Relaxed structures from a DFT study of the 180° domain wall on (10-10) in wurtzite Al0.083In0.917N

They can include metastable forms and reference structures, such as a clean host or a free molecule. Learned potentials proposed many of the starting structures, and made any amorphous part.

The alloy with the wall at one place (Al9In99N108), relaxed in r2SCAN+rVV10:
216
Lattice="11.2951 0 0 0 10.4937 0 -0.047 1.7532 27.3726" pbc="T T T"
N 3 9.519 0.78
N 3.067 2.545 1.002
N 3.144 6.036 1.019
In 5.229 9.505 1.011
N 8.778 2.545 1.112
In 5.279 2.55 1.067
In 10.972 2.576 1.119
In 5.31 6.026 1.059
N 8.959 6.038 1.141
Al 10.877 6.035 1.109
N 8.76 9.497 1.121
In 10.953 9.469 1.127
In 2.395 7.779 1.938
In 2.455 0.747 1.954
N 5.913 0.757 2.027
In 2.39 4.319 1.986
N 0.215 4.475 2.011
N 0.224 7.583 2.021
N 5.969 7.79 2.04
N 0.311 0.773 2.072
In 8.069 0.775 2.054
N 5.999 4.287 2.058
In 8.144 4.321 2.104
In 8.118 7.736 2.121
N 3.112 0.764 4.01
N 3.138 4.313 4.02
N 3.128 7.766 3.987
In 5.263 0.771 4.079
N 8.735 0.779 4.103
In 10.891 0.78 4.088
In 5.305 4.331 4.091
In 10.865 4.365 4.101
In 5.3 7.736 4.086
In 10.864 7.693 4.105
N 8.702 4.455 4.199
N 8.698 7.607 4.216
In 2.45 2.542 5.02
N 0.29 2.57 5.033
N 0.278 9.488 5.049
In 2.439 9.507 5.041
N 5.927 2.541 5.083
In 8.082 2.579 5.095
In 2.399 6.04 5.06
N 6.197 6.034 5.103
Al 8.129 6.024 5.129
N 5.932 9.509 5.101
In 8.086 9.486 5.121
N 0.255 6.027 5.291
N 8.908 6.013 6.924
N 8.786 2.534 7.109
N 3.081 2.558 7.079
In 5.246 2.56 7.12
In 10.93 2.583 7.08
N 3.176 6.03 7.052
In 5.314 6.028 7.077
Al 10.855 6.025 7.064
N 3.085 9.5 7.092
In 5.252 9.502 7.137
In 10.919 9.479 7.097
N 8.771 9.542 7.158
N 0.186 4.472 8.016
N 0.192 7.583 8.001
N 0.281 0.786 8.095
In 2.443 0.785 8.107
N 5.931 0.789 8.105
In 2.38 4.33 8.085
N 5.995 4.302 8.133
In 8.151 4.311 8.103
In 2.377 7.726 8.082
In 8.143 7.714 8.076
N 5.987 7.752 8.145
In 8.084 0.816 8.158
N 3.162 0.789 10.129
In 10.856 0.811 10.126
N 3.157 4.281 10.094
In 10.864 4.301 10.102
N 8.752 7.728 10.148
In 10.915 7.722 10.095
N 3.103 7.766 10.106
In 5.32 0.811 10.155
N 8.692 0.957 10.241
N 8.689 4.138 10.215
In 5.322 4.286 10.169
In 5.269 7.74 10.166
In 2.449 2.542 11.124
N 6.167 2.544 11.124
Al 8.081 2.546 11.125
N 0.315 2.558 11.099
N 0.266 9.518 11.096
In 2.434 9.53 11.124
N 5.961 9.515 11.129
In 8.108 9.553 11.136
N 0.34 6.005 11.16
In 2.503 6.012 11.185
In 8.039 5.973 11.198
N 5.867 6.024 11.35
N 8.697 2.556 12.946
N 3.162 2.535 13.146
In 5.32 2.577 13.107
In 10.872 2.555 13.114
In 5.271 9.484 13.149
N 3.334 6.019 13.19
Al 5.257 6.022 13.164
N 8.803 6.007 13.2
In 10.935 6.022 13.185
N 3.114 9.529 13.163
N 8.767 9.521 13.189
In 10.926 9.508 13.163
N 5.889 4.449 14.046
In 8.052 4.247 14.147
N 5.865 7.603 14.062
N 5.966 11.278 14.108
In 8.115 11.333 14.14
N 0.322 4.259 14.198
In 2.489 4.286 14.183
N 0.354 7.771 14.187
In 2.503 7.753 14.189
In 8.035 7.751 14.156
N 0.255 11.3 14.177
In 2.423 11.292 14.168
In 5.316 4.294 16.129
In 5.309 11.298 16.14
N 8.699 4.083 16.236
In 10.878 4.23 16.229
N 3.171 4.26 16.23
In 5.274 7.746 16.151
N 8.785 7.786 16.179
In 10.947 7.789 16.223
N 3.167 11.289 16.183
In 10.88 11.317 16.239
N 8.707 11.469 16.25
N 3.123 7.786 16.26
N 6.12 2.546 17.057
Al 8.038 2.531 17.141
N 5.927 9.521 17.119
In 8.118 9.582 17.144
N 0.349 2.533 17.235
N 0.263 6.002 17.207
In 2.477 6.002 17.232
N 5.967 6.022 17.158
In 8.155 5.976 17.15
N 0.31 9.556 17.218
In 2.521 2.51 17.25
In 2.523 9.576 17.261
N 8.151 2.523 19.062
In 5.924 2.505 19.21
In 5.929 6.02 19.293
N 8.139 6.017 19.294
In 5.855 9.549 19.271
N 8.058 9.545 19.286
N 2.532 2.359 19.414
In 0.325 2.501 19.369
In 0.257 6.011 19.354
N 2.459 5.993 19.393
In 0.32 9.566 19.363
N 2.534 9.726 19.452
In 8.772 4.222 20.231
N 5.075 11.304 20.232
In 8.754 11.312 20.223
N 5.278 4.243 20.254
In 3.109 7.824 20.309
N 5.255 7.776 20.273
In 8.774 7.798 20.257
N 10.929 7.799 20.324
Al 3.161 11.316 20.323
In 3.129 4.187 20.362
N 10.93 4.25 20.367
N 10.883 11.278 20.368
N 2.607 11.446 22.202
In 5.923 4.231 22.307
N 8.079 4.242 22.281
In 5.968 7.78 22.299
N 8.123 7.787 22.307
In 0.416 11.294 22.346
In 5.87 11.307 22.254
N 8.031 11.299 22.261
In 0.358 4.25 22.4
In 0.307 7.783 22.367
N 2.459 7.797 22.362
N 2.525 4.08 22.462
Al 3.157 2.469 23.291
N 5.061 2.521 23.286
In 8.791 2.508 23.315
In 3.14 5.985 23.306
N 5.291 6.016 23.296
In 8.783 6.007 23.292
N 5.274 9.535 23.281
In 3.13 9.62 23.303
In 8.797 9.566 23.294
N 10.928 2.5 23.377
N 10.936 6.023 23.38
N 10.967 9.555 23.392
N 2.597 2.318 25.176
In 5.859 2.506 25.293
N 8.011 2.516 25.326
N 2.432 6.026 25.326
In 5.974 6.025 25.337
N 8.132 6.038 25.349
In 5.94 9.54 25.317
N 8.092 9.522 25.336
In 0.41 2.479 25.38
In 0.288 6.054 25.442
N 2.512 9.709 25.385
In 0.351 9.535 25.453
In 3.086 4.198 26.219
Al 3.171 11.277 26.225
N 5.086 11.26 26.241
In 8.744 4.249 26.331
N 10.96 4.234 26.347
N 5.27 4.274 26.302
In 3.098 7.825 26.26
N 5.292 7.781 26.294
In 8.731 11.283 26.342
In 8.799 7.793 26.366
N 10.904 11.287 26.369
N 11.024 7.798 26.569
